Relaxed surfaces of TiRuO4 (P21/c)

Miller indices refer to the conventional cell with roughly a = 10.1 Å, b = 4.6 Å, c = 5.5 Å, beta = 96.6°. A slab's termination, or an adsorbate's site, needn't be the most stable one. Unless it was free, the lattice is the bulk crystal's, which may come from another functional.

A (111) slab (128 O, 32 Ru and 32 Ti atoms), relaxed in r2SCAN:
192
Lattice="7.1418 0 0 -2.8966 21.7593 0 0 0 27.0989" pbc="T T F"
O 1.011 5.359 7.347
O -0.19 8.161 7.313
O 3.134 16.238 7.347
O 1.933 19.041 7.313
O 3.618 0.046 7.421
O 2.327 2.677 7.428
O -1.402 10.925 7.421
O 4.45 13.557 7.428
Ti 0.426 6.807 8.372
Ti -0.809 9.453 8.42
Ti 2.549 17.687 8.372
Ti 1.314 20.333 8.42
Ru 1.635 4.056 8.529
O 3.42 4.961 8.52
O 5.708 6.041 8.464
O 2.26 7.625 8.503
O 4.496 8.666 8.521
O 1.04 10.256 8.528
Ru 3.758 14.935 8.529
O -1.599 15.84 8.52
O 0.689 16.921 8.464
O 4.383 18.505 8.503
O -0.523 19.546 8.521
O 3.163 21.136 8.528
O 1.213 0.441 8.594
Ru 3.009 1.333 8.609
O -0.156 3.228 8.644
O 3.335 11.321 8.594
Ru 5.132 12.213 8.609
O 1.966 14.108 8.644
O 4.786 2.187 8.678
O -0.234 13.066 8.678
Ru 5.206 4.121 8.791
Ru 0.187 15 8.791
Ru 6.564 1.289 8.86
Ti 3.995 6.804 8.896
Ti 2.758 9.486 8.891
Ru 1.545 12.169 8.86
Ti -1.024 17.684 8.896
Ti -2.261 20.365 8.891
O -0.199 8.146 9.847
O 1.924 19.026 9.847
O 2.291 2.729 9.922
O 1.01 5.465 9.861
O 4.413 13.609 9.922
O 3.132 16.345 9.861
O -1.401 10.861 9.965
O 0.721 21.741 9.965
O 5.188 4.12 10.635
O 0.169 14.999 10.635
O 6.512 1.355 10.715
O 3.994 6.808 10.668
O 2.794 9.467 10.681
O 1.492 12.234 10.715
O -1.025 17.688 10.668
O -2.225 20.347 10.681
Ti 1.076 5.456 11.712
Ti -0.25 8.153 11.706
Ti 3.198 16.335 11.712
Ti 1.873 19.033 11.706
Ru 2.258 2.744 11.84
Ru 4.38 13.623 11.84
O 1.788 0.811 11.936
O 4.066 1.909 11.916
Ru 5.814 2.75 11.93
O 0.437 3.597 11.866
O 2.828 4.687 11.884
O -0.732 6.263 11.88
O 1.586 7.326 11.876
O 5.155 8.902 11.91
O 0.411 10.001 11.924
Ru -1.41 10.838 11.889
O 3.911 11.69 11.936
O -0.954 12.789 11.916
Ru 0.795 13.63 11.93
O 2.559 14.476 11.866
O 4.95 15.567 11.884
O 1.39 17.143 11.88
O 3.708 18.206 11.876
O 0.135 19.782 11.91
O 2.534 20.881 11.924
Ru 0.713 21.718 11.889
Ru 2.154 10.871 12.01
Ru -2.865 21.75 12.01
Ti 4.663 5.413 12.128
Ti 3.34 8.109 12.083
Ti -0.356 16.293 12.128
Ti -1.679 18.989 12.083
O 6.481 1.386 13.245
O 3.995 6.792 13.233
O 1.462 12.266 13.245
O -1.024 17.672 13.233
O 5.201 4.121 13.286
O 2.799 9.471 13.299
O 0.182 15 13.286
O -2.22 20.351 13.299
O 2.242 2.771 13.8
O -0.16 8.121 13.813
O 4.365 13.651 13.8
O 1.963 19.001 13.813
O 1.046 5.45 13.866
O -1.439 10.856 13.853
O 3.169 16.33 13.866
O 0.683 21.736 13.853
Ti 1.701 4.133 15.016
Ti 0.378 6.829 14.97
Ti 3.824 15.013 15.016
Ti 2.501 17.709 14.97
Ru 2.887 1.371 15.089
Ru 5.01 12.251 15.089
O 1.131 0.552 15.163
Ru 6.451 1.404 15.209
O 4.63 2.241 15.175
O -0.113 3.34 15.188
O 3.456 4.916 15.223
O 5.774 5.979 15.219
O 2.214 7.555 15.215
O 4.605 8.645 15.233
Ru -0.773 9.492 15.169
O 0.976 10.333 15.183
O 3.254 11.432 15.163
Ru 1.432 12.284 15.209
O -0.389 13.121 15.175
O 2.01 14.219 15.188
O -1.563 15.796 15.223
O 0.754 16.859 15.219
O 4.336 18.435 15.215
O -0.415 19.525 15.233
Ru 1.35 20.371 15.169
O 3.098 21.212 15.183
Ru 2.784 9.498 15.259
Ru -2.236 20.378 15.259
Ti 5.291 4.089 15.393
Ti 3.966 6.786 15.387
Ti 0.272 14.969 15.393
Ti -1.053 17.666 15.387
O 3.549 0.008 16.383
O 2.247 2.775 16.418
O 1.047 5.434 16.431
O 5.672 10.888 16.383
O 4.37 13.655 16.418
O 3.17 16.313 16.431
O -0.147 8.122 16.464
O 1.976 19.002 16.464
O 6.443 1.381 17.133
O 1.423 12.261 17.133
O 4.032 6.777 17.238
O 2.751 9.513 17.177
O -0.988 17.656 17.238
O -2.268 20.393 17.177
O 5.24 4.096 17.252
O 0.221 14.975 17.252
Ru 3.497 0.073 18.239
Ti 2.283 2.756 18.208
Ti 1.046 5.438 18.203
Ru 5.619 10.953 18.239
Ti 4.406 13.636 18.208
Ti 3.169 16.318 18.203
Ru -0.164 8.122 18.308
Ru 1.958 19.001 18.308
O 0.256 10.056 18.421
O 2.378 20.935 18.421
Ru 7.052 0.029 18.49
O 1.706 0.922 18.505
O 5.198 9.014 18.455
Ru 2.032 10.909 18.49
O 3.829 11.801 18.505
O 0.178 19.894 18.455
O 4.001 1.986 18.571
O 0.545 3.576 18.578
O 2.781 4.617 18.595
O -0.667 6.201 18.635
O 1.621 7.281 18.579
Ru 3.406 8.186 18.57
O -1.018 12.866 18.571
O 2.668 14.456 18.578
O 4.904 15.496 18.595
O 1.456 17.081 18.635
O 3.744 18.161 18.579
Ru -1.613 19.066 18.57
Ti 5.85 2.789 18.679
Ti 4.615 5.435 18.727
Ti 0.831 13.669 18.679
Ti -0.404 16.314 18.727
O 6.443 1.317 19.678
O 2.714 9.565 19.671
O 1.424 12.197 19.678
O -2.305 20.445 19.671
O 5.231 4.081 19.786
O 4.03 6.884 19.752
O 0.212 14.96 19.786
O -0.989 17.763 19.752
